Relaxed structures: Cmcm NiB(010) on Fm-3m BaS(100)

5 cells of NiB(010) on 2 of BaS(100), with [10-2] along [001]; the film is strained by −1.8% and −3.5% in the plane and +2.4% along its normal. The learned potential PET-MAD placed the film on the substrate, for up to three pairs of terminations. DFT then relaxed up to 6 Å on each side of the interface, with the rest of the substrate held and the rest of the film rigid, and the same atoms of each slab alone.

The interface (30 B, 12 Ba, 30 Ni and 12 S atoms), relaxed in r2SCAN+rVV10:
84
Lattice="4.517 4.517 0 -4.517 4.517 0 0 0 43.2" pbc="T T F"
S 0.002 0.002 7.58
Ba -2.255 2.259 7.574
S 0.002 4.519 7.58
Ba -2.255 6.776 7.574
Ba 0.004 0.004 10.714
S -2.257 2.264 10.705
S 2.26 2.264 10.705
Ba 0.004 4.521 10.714
S 0 0 13.922
Ba -2.259 2.259 13.922
Ba 2.259 2.259 13.922
S 0 4.517 13.922
Ba 0 0 17.116
S -2.259 2.259 17.116
S 2.259 2.259 17.116
Ba 0 4.517 17.116
Ba -2.261 2.26 20.297
Ba 2.255 2.259 20.311
S -0.002 4.519 20.261
S 4.513 4.518 20.291
Ba -0.004 4.52 23.392
S -2.261 2.266 23.453
Ba 4.51 4.518 23.48
S 2.248 2.259 23.598
Ni 0.924 2.66 26.13
Ni -0.933 6.352 26.134
Ni -1.847 3.53 26.18
Ni 1.833 5.475 26.191
Ni -0.007 9.022 26.365
B -0.008 4.505 26.59
B -0.872 1.78 26.688
B 2.684 3.635 26.705
B -2.695 5.374 26.702
B 0.86 7.229 26.689
B -0.433 3.166 27.672
B 0.419 5.844 27.676
B -2.265 6.763 27.7
B -3.135 4.042 27.775
B 3.124 4.968 27.778
Ni 1.331 4.053 28.345
Ni -1.343 4.955 28.345
Ni 2.253 6.764 28.345
Ni 0.447 1.362 28.371
Ni -0.459 7.649 28.372
Ni -0.461 3.152 29.863
Ni -3.159 4.052 29.871
Ni 3.147 4.958 29.871
Ni 0.448 5.859 29.863
Ni -2.265 6.763 29.859
B 0.445 1.345 30.449
B 1.343 4.053 30.446
B -1.357 4.958 30.446
B 2.252 6.764 30.447
B -0.459 7.666 30.449
B 0.897 2.698 31.483
B -1.813 3.602 31.483
B 1.801 5.408 31.483
B -0.909 6.312 31.483
B -0.006 9.022 31.483
Ni -0.911 1.796 32.055
Ni 2.703 3.603 32.055
Ni -0.008 4.506 32.055
Ni -2.718 5.41 32.055
Ni 0.896 7.216 32.055
Ni 0.896 2.699 33.568
Ni -1.815 3.602 33.568
Ni 1.799 5.409 33.568
Ni -0.911 6.312 33.568
Ni -0.008 9.023 33.568
B -0.909 1.796 34.184
B 2.705 3.603 34.184
B -0.005 4.506 34.184
B -2.716 5.409 34.184
B 0.898 7.216 34.184
B -0.457 3.151 35.247
B -3.167 4.054 35.247
B 3.157 4.957 35.247
B 0.446 5.861 35.247
B -2.264 6.764 35.247
Ni 0.447 1.345 35.68
Ni 1.351 4.055 35.68
Ni -1.359 4.958 35.68
Ni 2.254 6.765 35.68
Ni -0.456 7.668 35.68

The strained slab of Cmcm NiB(010) alone (30 B and 30 Ni atoms), relaxed in r2SCAN+rVV10:
60
Lattice="4.517 4.517 0 -4.517 4.517 0 0 0 23.04" pbc="T T F"
Ni 0.897 2.701 6.793
Ni -1.813 3.604 6.793
Ni 1.801 5.411 6.793
Ni -0.91 6.315 6.793
Ni -0.006 9.025 6.793
B -0.91 1.798 7.212
B 2.704 3.604 7.212
B -0.006 4.508 7.212
B -2.716 5.411 7.212
B 0.897 7.218 7.212
B -0.458 3.153 8.282
B -3.168 4.056 8.282
B 3.156 4.959 8.282
B 0.445 5.863 8.282
B -2.265 6.766 8.282
Ni 0.445 1.345 8.915
Ni 1.349 4.056 8.915
Ni -1.361 4.959 8.915
Ni 2.252 6.766 8.915
Ni -0.458 7.669 8.915
Ni -0.458 3.152 10.42
Ni -3.168 4.056 10.42
Ni 3.156 4.959 10.42
Ni 0.446 5.862 10.42
Ni -2.265 6.766 10.42
B 0.445 1.345 11.001
B 1.349 4.056 11.001
B -1.362 4.959 11.001
B 2.252 6.766 11.001
B -0.458 7.669 11.001
B 0.898 2.7 12.035
B -1.813 3.604 12.035
B 1.801 5.41 12.035
B -0.909 6.314 12.035
B -0.006 9.024 12.035
Ni -0.911 1.798 12.607
Ni 2.703 3.605 12.607
Ni -0.007 4.508 12.607
Ni -2.718 5.412 12.607
Ni 0.896 7.218 12.607
Ni 0.896 2.701 14.12
Ni -1.814 3.604 14.12
Ni 1.799 5.411 14.12
Ni -0.911 6.314 14.12
Ni -0.007 9.025 14.12
B -0.909 1.798 14.736
B 2.705 3.605 14.736
B -0.005 4.508 14.736
B -2.715 5.411 14.736
B 0.898 7.218 14.736
B -0.457 3.153 15.799
B -3.167 4.056 15.799
B 3.157 4.959 15.799
B 0.447 5.863 15.799
B -2.264 6.766 15.799
Ni 0.448 1.347 16.233
Ni 1.351 4.057 16.233
Ni -1.359 4.96 16.233
Ni 2.254 6.767 16.233
Ni -0.456 7.67 16.233
